Relaxed structures from a DFT study of an O vacancy in a stack of amorphous Al2O3 between Pt(111) electrodes

They can include metastable forms and reference structures, such as a clean host or a free molecule. Learned potentials proposed many of the starting structures, and made any amorphous part.

A periodic cell (Al58O86Pt75), relaxed in r2SCAN:
219
Lattice="10.0476 0 0 0.3865 10.0402 0 0.6893 0.0438 27.5804" pbc="T T T"
Pt 5.772 3.101 0.029
Pt 8.645 3.868 0.021
Pt 10.145 9.224 0.017
Pt 7.821 1.153 0.098
Pt 0.449 1.812 0.107
Pt 3.06 2.509 0.082
Pt 1.235 4.507 0.053
Pt 6.581 5.826 0.053
Pt 1.981 7.201 0.055
Pt 4.639 7.865 0.161
Pt 8.102 5.37 2.242
Pt 8.823 8.057 2.238
Pt 6.468 0.004 2.26
Pt 7.316 2.692 2.325
Pt 5.369 4.662 2.272
Pt 6.138 7.354 2.322
Pt 9.238 0.67 2.378
Pt 1.913 1.336 2.407
Pt 4.616 2.008 2.361
Pt 10.023 3.356 2.37
Pt 2.677 4.003 2.393
Pt 0.733 6.038 2.355
Pt 3.422 6.661 2.393
Pt 1.498 8.71 2.372
Pt 4.175 9.38 2.402
Pt 7.648 6.873 4.513
Pt 8.397 9.563 4.531
Pt 0.692 0.219 4.635
Pt 6.116 1.519 4.641
Pt 8.825 2.209 4.617
Pt 4.181 3.541 4.612
Pt 6.883 4.194 4.562
Pt 9.566 4.892 4.588
Pt 2.213 5.58 4.627
Pt 4.941 6.217 4.583
Pt 10.309 7.586 4.587
Pt 5.718 8.895 4.595
Pt 3.391 0.885 4.664
Pt 1.457 2.902 4.695
Pt 2.984 8.248 4.668
Pt 8.372 3.701 6.84
Pt 3.758 5.09 6.836
Pt 6.44 5.749 6.772
Pt 9.131 6.438 6.807
Pt 7.231 8.503 6.799
Pt 9.95 9.16 6.83
Pt 4.911 0.434 6.933
Pt 7.61 1.104 6.872
Pt 0.338 1.776 6.938
Pt 5.67 3.039 6.916
Pt 1.058 4.451 6.913
Pt 1.784 7.128 6.906
Pt 4.548 7.797 6.874
Pt 3.031 2.397 6.993
Pt 2.585 9.785 6.962
Pt 7.944 5.234 9.027
Pt 8.763 8.059 9.017
Pt 9.073 0.707 9.11
Pt 5.264 4.53 9.129
Pt 0.642 6.031 9.143
Pt 3.393 6.619 9.115
Pt 6.102 7.267 9.061
Pt 9.839 3.322 9.198
Pt 2.603 3.966 9.205
Pt 1.427 8.761 9.246
Pt 4.167 9.357 9.164
Pt 1.816 1.391 9.325
Pt 6.835 10.035 9.284
Pt 7.104 2.605 9.495
Pt 4.5 1.894 9.757
O 6.469 7.183 11.101
Al 9.439 4.593 11.329
Al 3.783 5.461 11.293
O 10.383 6.082 11.286
O 1.132 8.803 11.335
O 1.862 1.297 11.403
Al 6.558 8.912 11.401
Al 3.532 0.866 12.042
Al 6.825 3.087 11.961
O 7.781 4.61 12.003
O 5.332 4.8 12.044
Al 1.437 7.213 12.015
O 3.192 6.997 12.086
O 2.907 4.229 12.211
O 5.076 9.488 12.202
O 10.242 3.542 12.448
Al 0.943 0.161 12.471
O 8.065 1.904 12.542
Al 6.668 6.068 12.46
O 7.852 8.976 12.564
Al 1.787 3.211 13.144
Al 4.16 8.162 13.137
Al 4.381 3.768 13.237
O 2.939 9.744 13.251
O 9.909 9.763 13.43
Al 7.77 0.439 13.498
O 3.369 2.145 13.48
O 5.819 2.699 13.499
O 5.55 7.045 13.508
O 8.113 6.495 13.609
Al 9.081 7.997 13.556
Al 9.322 2.585 13.678
O 0.808 7.37 13.693
O 0.954 1.677 13.848
O 4.214 4.867 14.566
O 6.548 0.21 14.765
O 8.968 3.916 14.757
O 1.668 4.039 14.792
O 3.535 7.672 14.779
Al 2.42 0.874 14.854
O 8.647 1.465 14.975
Al 5.643 1.68 15.042
Al 8.126 5.424 15.007
Al 1.842 7.9 15.069
Al 5.052 6.561 15.195
O 8.921 8.553 15.274
Al 10.002 10.031 15.331
O 1.649 9.601 15.42
O 4.139 0.711 15.604
O 6.516 5.401 15.715
Al 3.047 4.546 15.885
Al 10.331 4.209 16.008
O 5.909 8.024 16.082
O 9.39 5.784 16.163
O 6.542 2.674 16.318
Al 7.491 8.83 16.302
O 2.002 1.601 16.718
O 4.168 3.328 16.667
O 4.055 5.936 16.687
O 1.455 7.316 16.719
Al 8.137 1.955 16.804
Al 5.696 4.284 16.836
Al 5.025 9.449 16.762
O 9.281 0.445 17.036
O 1.693 4.537 17.132
O 9.634 2.965 17.202
Al 9.849 6.944 17.352
O 6.68 9.991 17.441
Al 0.523 1.464 17.624
Al 3.008 7.012 17.576
Al 3.361 2.159 17.68
O 8.512 8.076 17.709
O 3.759 8.615 17.701
O 4.246 0.756 18.462
O 7.665 1.956 18.642
O 5.878 4.855 18.563
O 10.059 5.948 18.776
Al 1.542 4.691 18.873
Al 6.149 0.987 18.974
O 2.643 6.111 19.046
O 2.87 3.005 19.139
O 10.48 1.263 19.366
Al 8.104 8.492 19.382
Al 3.917 9.263 19.406
Al 5.822 6.314 19.75
Al 9.112 2.563 19.789
O 7.499 6.865 19.822
Al 6.338 3.802 19.948
O 4.616 7.579 19.922
O 2.221 8.716 19.933
O 5.419 2.33 20.125
O 10.556 3.84 20.098
O 8.064 4.051 20.077
Al 8.909 5.621 20.069
O 7.01 9.749 20.162
O 9.399 9.139 20.355
Al 3.623 2.132 20.526
Al 0.92 9.87 20.465
Al 2.848 7.034 20.555
O 3.595 0.318 20.916
O 5.76 5.099 21.103
O 8.633 1.66 21.26
O 2.271 5.583 21.51
Al 7.747 0.109 21.594
O 9.536 6.139 21.553
Al 1.242 4.105 21.715
O 2.625 2.847 21.808
O 1.117 0.097 22.15
O 3.221 7.701 22.199
Al 3.158 9.449 22.252
O 9.993 3.483 22.796
Al 6.141 5.254 22.844
Al 8.902 7.069 22.823
O 8.662 8.886 22.784
Al 8.491 2.421 22.884
O 7.035 1.173 23.084
Al 2.893 6.107 23.125
O 7.122 6.75 23.164
O 7.377 3.977 23.319
Al 3.051 2.944 23.54
O 4.695 2.691 23.612
O 4.598 5.628 23.713
O 2.121 4.499 23.772
O 3.303 9.925 23.946
Al 1.071 0.568 23.963
O 9.356 1.231 24.016
O 9.846 6.695 24.218
Al 5.95 1.824 24.367
Al 10.727 3.622 24.413
Al 9.053 9.654 24.354
O 1.733 2.157 24.474
O 2.579 6.914 24.715
Al 6.884 7.436 24.816
O 10.76 9.177 24.809
Al 7.717 4.266 25.075
O 5.17 7.9 25.055
Al 0.953 7.442 25.255
Al 4.367 9.523 25.311
O 5.36 0.541 25.407
Al 4.181 6.397 25.364
O 7.944 8.722 25.362
O 9.39 3.936 25.461
O 7.078 5.835 25.549
O 6.754 2.893 25.566
Pt 4.51 5.229 27.491
Pt 10.094 6.602 27.518
Pt 8.133 8.585 27.512
Pt 3.414 9.912 27.545
Pt 5.735 0.519 27.563

A periodic cell (Al58O86Pt75), relaxed in r2SCAN:
219
Lattice="10.0476 0 0 0.3865 10.0402 0 0.6893 0.0438 27.5804" pbc="T T T"
Pt 5.826 3.069 0.043
Pt 8.699 3.834 0.016
Pt 1.288 4.477 0.049
Pt 6.633 5.79 0.049
Pt 10.188 9.195 0.028
Pt 7.863 1.117 0.1
Pt 0.503 1.785 0.106
Pt 3.118 2.483 0.11
Pt 2.033 7.175 0.051
Pt 4.685 7.828 0.155
Pt 8.167 5.362 2.236
Pt 6.544 0.006 2.269
Pt 7.388 2.687 2.327
Pt 5.437 4.654 2.277
Pt 6.211 7.353 2.311
Pt 8.898 8.052 2.25
Pt 9.321 0.667 2.369
Pt 1.994 1.33 2.429
Pt 4.689 2.008 2.391
Pt 10.106 3.354 2.355
Pt 2.758 3.996 2.413
Pt 0.806 6.031 2.35
Pt 3.496 6.659 2.383
Pt 1.578 8.701 2.382
Pt 4.253 9.382 2.392
Pt 7.726 6.891 4.506
Pt 8.494 9.59 4.53
Pt 0.797 0.236 4.645
Pt 8.928 2.23 4.59
Pt 6.961 4.202 4.564
Pt 9.654 4.902 4.571
Pt 2.31 5.603 4.609
Pt 5.03 6.232 4.567
Pt 10.403 7.602 4.586
Pt 5.819 8.929 4.583
Pt 3.48 0.897 4.711
Pt 6.198 1.543 4.666
Pt 1.571 2.915 4.71
Pt 4.259 3.54 4.672
Pt 3.092 8.274 4.669
Pt 8.517 3.744 6.825
Pt 3.862 5.162 6.826
Pt 6.549 5.789 6.755
Pt 9.25 6.496 6.778
Pt 7.367 8.556 6.797
Pt 10.085 9.207 6.83
Pt 7.761 1.137 6.855
Pt 0.478 1.819 6.935
Pt 5.756 3.078 6.94
Pt 1.178 4.509 6.881
Pt 1.89 7.178 6.893
Pt 4.689 7.884 6.852
Pt 5.035 0.492 6.966
Pt 2.692 9.809 7.029
Pt 3.109 2.388 7.158
Pt 8.145 5.374 8.986
Pt 6.258 7.378 9.024
Pt 8.945 8.173 9.022
Pt 9.286 0.798 9.114
Pt 5.436 4.65 9.087
Pt 3.53 6.838 9.074
Pt 10.086 3.416 9.182
Pt 2.755 4.211 9.173
Pt 0.787 6.199 9.157
Pt 4.34 9.547 9.235
Pt 6.616 0.11 9.298
Pt 7.384 2.742 9.264
Pt 1.639 9.015 9.332
Pt 2.243 1.653 9.609
Pt 4.91 2.099 10.063
O 6.607 7.265 11.055
Al 3.549 5.534 11.204
Al 9.36 4.639 11.307
O 10.319 6.132 11.305
Al 6.432 8.97 11.344
O 1.28 8.918 11.398
O 2.104 1.489 11.741
Al 6.565 3.263 11.889
O 7.657 4.697 11.893
O 5.156 5.051 11.904
O 4.788 9.31 11.939
Al 1.304 7.289 12.079
O 2.786 4.244 12.198
O 3.032 6.983 12.158
O 7.79 2.028 12.403
O 10.106 3.472 12.389
Al 6.587 6.16 12.407
Al 1.014 0.239 12.567
Al 3.842 0.904 12.591
O 7.6 9.131 12.659
Al 1.692 3.138 13.091
Al 4.041 8.129 13.14
Al 4.257 4.099 13.202
O 9.881 9.763 13.336
Al 7.156 0.698 13.376
O 5.484 7.121 13.511
Al 8.909 8.136 13.529
O 2.995 9.866 13.524
Al 9.084 2.559 13.57
O 5.776 3.3 13.583
O 8.031 6.549 13.568
O 0.672 7.412 13.749
O 5.444 0.824 13.756
O 3.408 2.343 13.838
O 0.781 1.684 13.976
O 3.967 5.144 14.529
O 8.806 3.864 14.713
O 1.503 4.082 14.718
O 8.119 1.35 14.794
O 3.452 7.727 14.85
Al 8.012 5.42 14.933
Al 5.072 2.153 14.954
Al 2.215 0.844 15.069
Al 1.733 7.911 15.107
Al 9.379 0.053 15.152
Al 4.973 6.617 15.193
O 8.637 8.663 15.224
O 1.402 9.579 15.497
O 6.415 5.45 15.694
Al 2.871 4.577 15.8
O 3.973 0.802 15.909
Al 10.197 4.173 15.935
O 9.285 5.777 16.109
O 5.885 8.067 16.098
O 6.331 2.724 16.332
O 4.038 3.311 16.425
Al 7.513 8.631 16.544
O 1.828 1.616 16.728
O 1.437 7.235 16.742
Al 7.896 1.975 16.777
Al 5.522 4.397 16.844
O 4.082 5.865 16.764
Al 5.018 9.468 16.842
O 9.067 0.525 16.873
O 9.463 2.962 17.121
O 1.581 4.509 17.083
Al 9.868 6.797 17.374
O 6.731 9.991 17.402
Al 3.367 2.012 17.506
Al 10.37 1.448 17.559
Al 2.999 6.958 17.598
O 3.744 8.559 17.719
O 8.589 7.989 17.807
O 4.274 0.66 18.488
O 5.822 4.807 18.593
O 7.581 1.974 18.66
Al 1.526 4.58 18.836
O 10.013 5.808 18.783
Al 6.131 0.936 19.007
O 2.91 2.902 19.001
O 2.588 6.033 19.044
O 10.369 1.181 19.295
Al 3.887 9.183 19.427
Al 8.12 8.407 19.483
Al 9.083 2.514 19.805
Al 5.773 6.236 19.797
O 7.452 6.799 19.834
Al 6.333 3.722 19.938
O 4.57 7.5 19.935
O 2.179 8.654 19.918
O 5.402 2.262 20.148
O 10.581 3.718 20.085
O 8.055 3.999 20.116
Al 8.866 5.568 20.089
O 7.017 9.69 20.174
Al 3.609 2.061 20.445
O 9.401 9.076 20.417
Al 0.906 9.834 20.461
Al 2.785 6.967 20.556
O 3.569 0.25 20.903
O 5.755 5.013 21.125
O 8.634 1.606 21.27
O 2.254 5.517 21.511
O 9.523 6.143 21.531
Al 7.732 0.076 21.642
Al 1.263 4.02 21.7
O 2.652 2.784 21.759
O 1.117 0.068 22.139
O 3.178 7.647 22.191
Al 3.146 9.395 22.257
O 10.008 3.433 22.786
Al 8.898 7.027 22.837
O 8.638 8.844 22.817
Al 8.496 2.382 22.895
Al 6.143 5.188 22.864
O 7.028 1.146 23.079
Al 2.893 6.048 23.126
O 7.121 6.696 23.165
O 7.402 3.933 23.331
Al 3.07 2.88 23.505
O 4.716 2.675 23.616
O 2.144 4.431 23.749
O 4.601 5.591 23.714
O 3.31 9.874 23.942
Al 1.073 0.518 23.96
O 9.355 1.181 24.02
O 9.859 6.639 24.21
Al 5.959 1.796 24.379
O 1.749 2.102 24.445
Al 10.751 3.572 24.405
Al 9.067 9.601 24.383
O 2.579 6.854 24.71
Al 6.887 7.393 24.82
O 10.774 9.122 24.799
O 5.175 7.862 25.042
Al 7.746 4.226 25.089
Al 0.959 7.386 25.259
Al 4.381 9.486 25.314
O 5.375 0.503 25.404
Al 4.182 6.362 25.369
O 7.958 8.667 25.381
O 9.422 3.891 25.457
O 7.105 5.795 25.548
O 6.781 2.852 25.572
Pt 4.561 5.199 27.493
Pt 10.146 6.576 27.522
Pt 8.169 8.545 27.527
Pt 5.778 0.486 27.573
Pt 3.456 9.889 27.553
